Relaxed structures from a DFT study of Cr on Mo's site at the 1/2⟨111⟩ edge dislocation in Mo (Im-3m)

They can include metastable forms and reference structures, such as a clean host or a free molecule. Learned potentials proposed many of the starting structures, and made any amorphous part.

The defect in the dipole's cell (CrMo608), relaxed in PBEsol with the first 428 atoms held:
609
Lattice="39.4671 0 0 0.48 30.9928 -2.5555 0 0 7.6665" pbc="T T T"
Mo 0.737 15.525 -1.279
Mo 19.166 15.548 -1.276
Mo 3.352 15.666 -1.283
Mo 16.553 15.688 -1.271
Mo 5.978 15.79 -1.285
Mo 13.926 15.808 -1.269
Mo 8.623 15.868 -1.281
Mo 11.278 15.875 -1.274
Mo 3.249 20.169 -1.292
Mo 16.651 20.191 -1.264
Mo 5.921 20.255 -1.288
Mo 8.605 20.305 -1.281
Mo 11.294 20.31 -1.274
Mo 13.979 20.27 -1.267
Mo 3.116 24.606 -1.279
Mo 16.776 24.633 -1.279
Mo 5.853 24.684 -1.278
Mo 8.585 24.732 -1.278
Mo 11.314 24.739 -1.277
Mo 14.043 24.704 -1.277
Mo 39.632 28.833 -1.274
Mo 19.711 28.874 -1.284
Mo 2.982 28.958 -1.275
Mo 16.897 29.002 -1.282
Mo 5.782 29.067 -1.276
Mo 8.563 29.141 -1.276
Mo 14.105 29.103 -1.283
Mo 11.332 29.156 -1.281
Mo 7.921 9.15 -0.061
Mo 0.536 0.027 -0.001
Mo 17.433 0.123 -0.001
Mo 3.369 0.162 -0.002
Mo 6.193 0.287 -0.003
Mo 14.602 0.259 -0.001
Mo 8.998 0.365 -0.001
Mo 11.792 0.355 -0.001
Mo 26 4.092 0.002
Mo 28.751 4.053 -0.001
Mo 31.499 4.063 -0.003
Mo 34.255 4.121 -0.004
Mo 23.237 4.174 0.003
Mo 37.024 4.211 -0.005
Mo 0.342 4.321 -0.009
Mo 20.457 4.281 0.006
Mo 3.151 4.448 -0.015
Mo 17.654 4.41 0.012
Mo 6.005 4.602 -0.018
Mo 14.806 4.567 0.015
Mo 11.882 4.737 0
Mo 8.942 4.756 -0.001
Mo 26.061 8.509 -0.007
Mo 28.769 8.474 -0.003
Mo 31.477 8.481 0.001
Mo 34.185 8.527 0.005
Mo 23.36 8.578 -0.009
Mo 36.887 8.604 0.007
Mo 20.668 8.673 -0.008
Mo 39.581 8.703 0.005
Mo 2.783 8.817 0
Mo 17.996 8.785 -0.003
Mo 15.368 8.926 0.015
Mo 5.402 8.957 -0.021
Mo 10.372 9.237 0.008
Mo 36.768 13.08 0.011
Mo 20.845 13.179 -0.012
Mo 39.395 13.207 0.009
Mo 2.541 13.349 0.006
Mo 18.233 13.32 -0.008
Mo 5.145 13.5 0.004
Mo 15.631 13.474 -0.004
Mo 7.76 13.626 0.002
Mo 13.021 13.609 -0.001
Mo 10.391 13.67 0
Mo 2.426 17.883 -0.013
Mo 18.353 17.864 0.012
Mo 5.066 17.995 -0.012
Mo 15.719 17.981 0.014
Mo 7.724 18.072 -0.007
Mo 10.396 18.096 0.002
Mo 13.065 18.064 0.01
Mo 2.286 22.367 -0.008
Mo 15.813 22.448 0.007
Mo 18.508 22.36 0.006
Mo 4.986 22.452 -0.007
Mo 7.693 22.509 -0.004
Mo 10.401 22.529 0.001
Mo 13.109 22.507 0.004
Mo 2.124 26.756 0.004
Mo 18.688 26.756 -0.007
Mo 4.898 26.854 0.002
Mo 7.657 26.924 0.001
Mo 10.407 26.95 0
Mo 13.156 26.926 -0.003
Mo 15.914 26.857 -0.004
Mo 35.763 30.797 -0.001
Mo 21.696 30.924 -0.001
Mo 38.594 30.931 -0.001
Mo 12.836 9.119 0.058
Mo 4.847 6.682 1.25
Mo 7.726 6.818 1.226
Mo 30.587 1.847 1.276
Mo 25.041 1.926 1.281
Mo 27.819 1.855 1.279
Mo 33.362 1.905 1.274
Mo 22.242 2.038 1.281
Mo 36.157 2.006 1.274
Mo 38.969 2.127 1.272
Mo 19.421 2.17 1.283
Mo 2.33 2.26 1.269
Mo 16.58 2.319 1.285
Mo 5.179 2.408 1.269
Mo 8.033 2.543 1.271
Mo 13.721 2.477 1.281
Mo 10.875 2.571 1.279
Mo 25.12 6.316 1.276
Mo 27.85 6.268 1.276
Mo 30.578 6.262 1.276
Mo 33.309 6.298 1.277
Mo 22.385 6.396 1.278
Mo 36.044 6.367 1.277
Mo 19.643 6.496 1.283
Mo 38.785 6.46 1.275
Mo 2.066 6.567 1.267
Mo 16.886 6.612 1.296
Mo 14.068 6.742 1.31
Mo 11.056 6.852 1.3
Mo 27.882 10.699 1.27
Mo 30.571 10.69 1.277
Mo 33.258 10.725 1.284
Mo 22.534 10.842 1.262
Mo 25.2 10.752 1.264
Mo 35.934 10.801 1.29
Mo 38.594 10.906 1.29
Mo 1.764 11.03 1.288
Mo 19.887 10.957 1.265
Mo 17.268 11.093 1.27
Mo 4.369 11.178 1.281
Mo 14.681 11.264 1.281
Mo 6.945 11.353 1.271
Mo 12.107 11.42 1.286
Mo 9.524 11.462 1.274
Mo 20.036 15.499 1.276
Mo 1.608 15.573 1.275
Mo 17.425 15.642 1.284
Mo 4.225 15.71 1.271
Mo 6.857 15.822 1.271
Mo 14.804 15.772 1.287
Mo 9.509 15.879 1.276
Mo 12.163 15.86 1.284
Mo 1.477 20.097 1.264
Mo 4.138 20.201 1.263
Mo 14.872 20.248 1.29
Mo 17.538 20.157 1.291
Mo 6.814 20.276 1.27
Mo 9.502 20.311 1.276
Mo 12.19 20.302 1.284
Mo 1.288 24.542 1.279
Mo 4.029 24.635 1.277
Mo 17.689 24.604 1.276
Mo 6.765 24.704 1.276
Mo 9.495 24.739 1.278
Mo 12.223 24.732 1.278
Mo 14.953 24.684 1.278
Mo 20.653 28.828 1.27
Mo 1.106 28.876 1.282
Mo 3.917 28.997 1.28
Mo 17.833 28.961 1.272
Mo 6.712 29.097 1.28
Mo 12.255 29.145 1.275
Mo 15.033 29.074 1.272
Mo 9.486 29.154 1.278
Mo 37.95 4.246 2.55
Mo 1.275 4.361 2.545
Mo 4.096 4.495 2.539
Mo 6.971 4.659 2.537
Mo 26.964 8.493 2.55
Mo 21.564 8.639 2.547
Mo 24.26 8.552 2.547
Mo 6.254 9.014 2.521
Mo 8.748 9.203 2.507
Mo 21.718 13.135 2.542
Mo 19.102 13.271 2.546
Mo 0.676 17.796 2.544
Mo 3.303 17.923 2.542
Mo 5.95 18.025 2.544
Mo 3.185 22.398 2.547
Mo 5.887 22.475 2.549
Mo 19.617 26.718 2.547
Mo 1.48 0.072 2.554
Mo 18.378 0.075 2.554
Mo 4.312 0.206 2.554
Mo 15.544 0.216 2.554
Mo 7.13 0.321 2.553
Mo 12.727 0.331 2.556
Mo 9.93 0.373 2.554
Mo 24.16 4.143 2.558
Mo 26.917 4.074 2.557
Mo 29.666 4.051 2.554
Mo 32.417 4.078 2.552
Mo 35.176 4.148 2.552
Mo 21.386 4.243 2.561
Mo 18.592 4.365 2.566
Mo 15.761 4.51 2.57
Mo 12.871 4.684 2.567
Mo 9.923 4.78 2.555
Mo 29.671 8.472 2.554
Mo 32.38 8.492 2.558
Mo 35.087 8.55 2.561
Mo 37.787 8.635 2.562
Mo 1.008 8.739 2.56
Mo 18.882 8.746 2.551
Mo 3.665 8.86 2.552
Mo 16.235 8.876 2.562
Mo 13.665 9.045 2.599
Mo 11.18 9.222 2.593
Mo 37.646 13.12 2.566
Mo 0.801 13.253 2.564
Mo 3.409 13.399 2.561
Mo 16.498 13.422 2.551
Mo 6.015 13.547 2.559
Mo 13.892 13.569 2.553
Mo 8.635 13.652 2.557
Mo 11.269 13.661 2.556
Mo 19.227 17.82 2.566
Mo 16.6 17.945 2.569
Mo 13.952 18.041 2.567
Mo 8.614 18.086 2.55
Mo 11.287 18.092 2.56
Mo 16.712 22.421 2.562
Mo 8.596 22.52 2.553
Mo 11.304 22.526 2.557
Mo 14.012 22.491 2.56
Mo 39.732 26.682 2.562
Mo 3.05 26.791 2.558
Mo 16.837 26.826 2.55
Mo 5.819 26.882 2.557
Mo 8.574 26.938 2.556
Mo 11.323 26.948 2.554
Mo 14.074 26.907 2.552
Mo 36.706 30.841 2.555
Mo 22.642 30.876 2.555
Mo 39.539 30.976 2.555
Mo 28.742 1.844 3.833
Mo 25.969 1.896 3.836
Mo 31.511 1.86 3.83
Mo 34.292 1.935 3.829
Mo 23.177 1.997 3.836
Mo 37.092 2.045 3.829
Mo 20.364 2.124 3.837
Mo 0.443 2.17 3.827
Mo 3.277 2.308 3.824
Mo 17.53 2.267 3.84
Mo 14.674 2.425 3.839
Mo 6.132 2.458 3.825
Mo 8.98 2.568 3.826
Mo 11.822 2.555 3.837
Mo 26.031 6.296 3.831
Mo 28.759 6.262 3.831
Mo 31.488 6.269 3.831
Mo 34.22 6.318 3.832
Mo 23.297 6.366 3.832
Mo 36.957 6.397 3.832
Mo 0.233 6.494 3.828
Mo 20.558 6.461 3.835
Mo 2.987 6.605 3.816
Mo 17.809 6.572 3.845
Mo 5.788 6.724 3.801
Mo 8.73 6.847 3.791
Mo 26.093 10.73 3.821
Mo 28.778 10.691 3.827
Mo 31.467 10.697 3.834
Mo 34.152 10.747 3.842
Mo 23.421 10.809 3.817
Mo 36.823 10.834 3.845
Mo 20.767 10.916 3.819
Mo 39.476 10.945 3.845
Mo 18.138 11.045 3.824
Mo 2.636 11.076 3.842
Mo 5.231 11.236 3.833
Mo 15.54 11.203 3.832
Mo 7.805 11.399 3.826
Mo 12.967 11.376 3.841
Mo 10.387 11.468 3.835
Mo 39.334 15.478 3.833
Mo 2.48 15.62 3.828
Mo 18.296 15.595 3.837
Mo 15.679 15.732 3.841
Mo 5.101 15.752 3.825
Mo 7.739 15.848 3.828
Mo 13.045 15.837 3.841
Mo 10.394 15.881 3.835
Mo 2.362 20.134 3.819
Mo 18.423 20.121 3.846
Mo 5.028 20.23 3.821
Mo 15.762 20.221 3.846
Mo 7.709 20.293 3.827
Mo 10.398 20.313 3.834
Mo 13.085 20.288 3.841
Mo 2.202 24.575 3.833
Mo 18.602 24.572 3.83
Mo 4.942 24.661 3.832
Mo 7.675 24.72 3.832
Mo 10.405 24.741 3.833
Mo 13.133 24.72 3.833
Mo 15.864 24.66 3.832
Mo 38.689 28.789 3.839
Mo 2.045 28.918 3.836
Mo 18.771 28.919 3.827
Mo 4.851 29.034 3.835
Mo 15.964 29.04 3.828
Mo 7.638 29.122 3.835
Mo 13.179 29.128 3.829
Mo 10.409 29.159 3.832
Mo 15.018 6.695 3.86
Mo 12.106 6.833 3.881
Mo 19.324 0.027 5.11
Mo 2.425 0.117 5.11
Mo 5.254 0.248 5.109
Mo 16.488 0.17 5.109
Mo 8.065 0.348 5.109
Mo 13.663 0.298 5.111
Mo 10.86 0.369 5.109
Mo 25.081 4.116 5.113
Mo 27.834 4.061 5.111
Mo 30.582 4.054 5.108
Mo 33.335 4.097 5.107
Mo 22.313 4.207 5.115
Mo 36.099 4.179 5.106
Mo 19.526 4.322 5.119
Mo 38.878 4.283 5.103
Mo 2.211 4.403 5.099
Mo 5.047 4.546 5.093
Mo 16.71 4.458 5.126
Mo 13.843 4.626 5.127
Mo 7.948 4.712 5.099
Mo 10.895 4.772 5.108
Mo 25.16 8.528 5.103
Mo 27.866 8.482 5.106
Mo 30.574 8.474 5.11
Mo 33.283 8.508 5.114
Mo 22.462 8.607 5.102
Mo 35.988 8.576 5.117
Mo 19.774 8.708 5.104
Mo 38.685 8.668 5.117
Mo 1.898 8.776 5.114
Mo 17.114 8.829 5.112
Mo 4.54 8.907 5.101
Mo 14.512 8.981 5.139
Mo 7.095 9.082 5.061
Mo 9.574 9.234 5.087
Mo 22.594 13.093 5.096
Mo 19.972 13.224 5.099
Mo 38.521 13.163 5.121
Mo 1.672 13.3 5.119
Mo 4.277 13.45 5.115
Mo 17.365 13.37 5.104
Mo 14.762 13.523 5.107
Mo 6.886 13.59 5.114
Mo 12.146 13.64 5.111
Mo 9.513 13.667 5.112
Mo 1.55 17.84 5.099
Mo 17.478 17.906 5.124
Mo 4.184 17.96 5.098
Mo 14.837 18.013 5.123
Mo 6.836 18.051 5.101
Mo 9.504 18.094 5.109
Mo 12.177 18.081 5.118
Mo 1.388 22.334 5.103
Mo 4.085 22.426 5.103
Mo 17.611 22.392 5.118
Mo 6.79 22.494 5.105
Mo 9.499 22.527 5.11
Mo 12.207 22.519 5.113
Mo 14.913 22.471 5.117
Mo 1.196 26.72 5.116
Mo 3.974 26.824 5.113
Mo 17.761 26.792 5.105
Mo 6.739 26.905 5.112
Mo 9.491 26.947 5.111
Mo 12.239 26.94 5.108
Mo 14.993 26.884 5.107
Mo 23.587 30.829 5.11
Mo 37.65 30.886 5.111
Mo 20.75 30.972 5.11
Mo 12.011 9.179 5.168
Mo 6.746 6.771 6.35
Mo 29.665 1.842 6.388
Mo 26.895 1.872 6.391
Mo 32.435 1.88 6.385
Mo 24.11 1.959 6.391
Mo 35.223 1.969 6.385
Mo 21.304 2.08 6.392
Mo 38.03 2.085 6.383
Mo 1.385 2.214 6.382
Mo 18.477 2.218 6.394
Mo 4.227 2.357 6.38
Mo 15.628 2.372 6.396
Mo 7.084 2.505 6.384
Mo 12.77 2.521 6.391
Mo 9.927 2.575 6.386
Mo 24.209 6.34 6.387
Mo 26.94 6.28 6.386
Mo 29.668 6.26 6.387
Mo 32.398 6.281 6.387
Mo 35.132 6.341 6.387
Mo 21.472 6.427 6.389
Mo 37.871 6.428 6.387
Mo 1.149 6.53 6.381
Mo 18.727 6.533 6.397
Mo 3.913 6.644 6.367
Mo 15.956 6.653 6.412
Mo 13.098 6.794 6.433
Mo 9.837 6.851 6.375
Mo 26.987 10.712 6.378
Mo 29.674 10.688 6.385
Mo 32.363 10.709 6.392
Mo 24.31 10.779 6.374
Mo 35.044 10.772 6.399
Mo 21.649 10.878 6.373
Mo 37.71 10.868 6.401
Mo 0.888 10.987 6.401
Mo 19.011 11 6.377
Mo 3.505 11.125 6.396
Mo 16.403 11.146 6.383
Mo 6.089 11.297 6.385
Mo 13.826 11.325 6.396
Mo 8.665 11.438 6.381
Mo 11.248 11.452 6.396
Mo 29.684 19.534 -1.28
Mo 27.11 19.627 -1.289
Mo 32.259 19.61 -1.269
Mo 24.538 19.8 -1.278
Mo 34.832 19.772 -1.279
Mo 37.429 19.931 -1.288
Mo 21.939 19.957 -1.27
Mo 0.593 20.059 -1.292
Mo 19.307 20.084 -1.265
Mo 27.984 24.151 -1.319
Mo 25.062 24.303 -1.304
Mo 34.283 24.278 -1.253
Mo 22.269 24.425 -1.292
Mo 37.083 24.397 -1.264
Mo 19.517 24.538 -1.282
Mo 39.839 24.507 -1.275
Mo 28.258 28.437 -1.283
Mo 31.09 28.427 -1.274
Mo 33.938 28.54 -1.276
Mo 25.407 28.568 -1.282
Mo 22.547 28.73 -1.286
Mo 36.796 28.695 -1.271
Mo 31.338 24.138 -1.242
Mo 28.785 12.91 -0.007
Mo 31.459 12.916 0.003
Mo 26.12 12.96 -0.013
Mo 34.121 12.979 0.009
Mo 23.472 13.056 -0.015
Mo 28.804 17.342 -0.001
Mo 26.181 17.434 0.001
Mo 31.435 17.353 -0.002
Mo 34.053 17.462 -0.005
Mo 23.578 17.582 0.004
Mo 36.659 17.609 -0.007
Mo 20.972 17.73 0.008
Mo 39.269 17.752 -0.011
Mo 28.894 21.766 -0.019
Mo 26.418 21.954 -0.042
Mo 33.798 21.995 0.033
Mo 23.848 22.126 -0.007
Mo 36.396 22.145 0.003
Mo 21.196 22.255 0.003
Mo 39.06 22.264 -0.006
Mo 30.154 26.205 -0.001
Mo 27.225 26.299 -0.005
Mo 33.102 26.342 0.009
Mo 24.318 26.487 -0.015
Mo 35.976 26.507 0.013
Mo 21.485 26.633 -0.012
Mo 38.798 26.641 0.008
Mo 30.145 30.624 -0.001
Mo 27.35 30.666 -0.001
Mo 32.942 30.679 0
Mo 24.532 30.781 -0.001
Mo 31.301 21.807 0.077
Mo 26.017 24.254 1.242
Mo 27.909 15.142 1.27
Mo 30.564 15.123 1.277
Mo 25.269 15.23 1.268
Mo 33.214 15.183 1.283
Mo 35.844 15.297 1.283
Mo 22.648 15.359 1.271
Mo 38.462 15.432 1.279
Mo 27.968 19.581 1.272
Mo 30.537 19.554 1.289
Mo 25.403 19.748 1.277
Mo 33.113 19.662 1.286
Mo 35.692 19.833 1.272
Mo 22.811 19.91 1.284
Mo 20.189 20.044 1.289
Mo 38.303 19.976 1.266
Mo 29.074 24.083 1.291
Mo 32.36 24.191 1.319
Mo 35.224 24.318 1.303
Mo 23.195 24.385 1.26
Mo 38.004 24.435 1.287
Mo 20.433 24.502 1.271
Mo 29.203 28.419 1.275
Mo 26.359 28.517 1.272
Mo 32.038 28.453 1.281
Mo 34.893 28.594 1.283
Mo 23.497 28.679 1.27
Mo 37.744 28.742 1.284
Mo 27.007 12.937 2.544
Mo 24.352 13.02 2.541
Mo 34.922 17.51 2.549
Mo 37.527 17.658 2.547
Cr 29.694 21.638 2.55
Mo 27.326 21.907 2.5
Mo 24.74 22.078 2.538
Mo 0.489 22.299 2.549
Mo 25.274 26.43 2.539
Mo 22.424 26.587 2.542
Mo 29.677 12.906 2.552
Mo 32.348 12.932 2.561
Mo 35.006 13.009 2.565
Mo 29.681 17.332 2.554
Mo 27.054 17.394 2.556
Mo 32.309 17.38 2.551
Mo 24.445 17.531 2.558
Mo 21.842 17.682 2.562
Mo 32.055 21.882 2.612
Mo 34.629 22.052 2.574
Mo 22.09 22.215 2.556
Mo 37.275 22.188 2.553
Mo 19.407 22.326 2.561
Mo 28.201 26.246 2.552
Mo 31.13 26.229 2.554
Mo 34.067 26.4 2.571
Mo 36.922 26.554 2.567
Mo 28.283 30.641 2.554
Mo 31.075 30.633 2.555
Mo 25.475 30.737 2.555
Mo 33.879 30.713 2.555
Mo 28.794 15.126 3.828
Mo 31.449 15.136 3.835
Mo 26.146 15.194 3.823
Mo 34.093 15.216 3.839
Mo 23.52 15.314 3.825
Mo 36.718 15.34 3.837
Mo 20.907 15.453 3.83
Mo 28.831 19.563 3.817
Mo 31.401 19.567 3.835
Mo 26.257 19.684 3.822
Mo 33.968 19.721 3.831
Mo 23.678 19.859 3.836
Mo 36.558 19.884 3.824
Mo 21.066 20.001 3.842
Mo 39.179 20.018 3.819
Mo 30.2 24.075 3.799
Mo 26.975 24.209 3.793
Mo 24.124 24.344 3.808
Mo 21.349 24.465 3.823
Mo 38.922 24.472 3.838
Mo 30.145 28.416 3.834
Mo 27.31 28.471 3.829
Mo 32.987 28.494 3.836
Mo 24.451 28.625 3.826
Mo 35.847 28.645 3.839
Mo 21.599 28.78 3.826
Mo 33.321 24.229 3.87
Mo 36.156 24.358 3.851
Mo 28.078 21.824 5.03
Mo 27.895 12.92 5.101
Mo 30.568 12.909 5.112
Mo 25.236 12.988 5.097
Mo 33.236 12.952 5.118
Mo 35.888 13.044 5.122
Mo 30.558 17.337 5.108
Mo 27.927 17.363 5.109
Mo 33.183 17.417 5.106
Mo 25.312 17.481 5.112
Mo 22.71 17.632 5.116
Mo 35.79 17.56 5.104
Mo 38.397 17.706 5.101
Mo 20.101 17.776 5.12
Mo 30.49 21.76 5.12
Mo 25.575 22.022 5.081
Mo 35.52 22.099 5.117
Mo 22.969 22.172 5.107
Mo 38.168 22.227 5.106
Mo 20.303 22.291 5.115
Mo 29.183 26.211 5.109
Mo 32.109 26.274 5.111
Mo 26.238 26.37 5.1
Mo 23.368 26.539 5.096
Mo 35.025 26.455 5.124
Mo 37.862 26.598 5.121
Mo 20.55 26.676 5.101
Mo 29.214 30.627 5.111
Mo 26.413 30.699 5.11
Mo 32.007 30.651 5.111
Mo 34.819 30.753 5.111
Mo 32.961 21.924 5.157
Mo 29.679 15.119 6.386
Mo 27.027 15.166 6.379
Mo 32.332 15.158 6.393
Mo 24.393 15.27 6.379
Mo 34.97 15.254 6.394
Mo 21.777 15.406 6.384
Mo 37.59 15.386 6.391
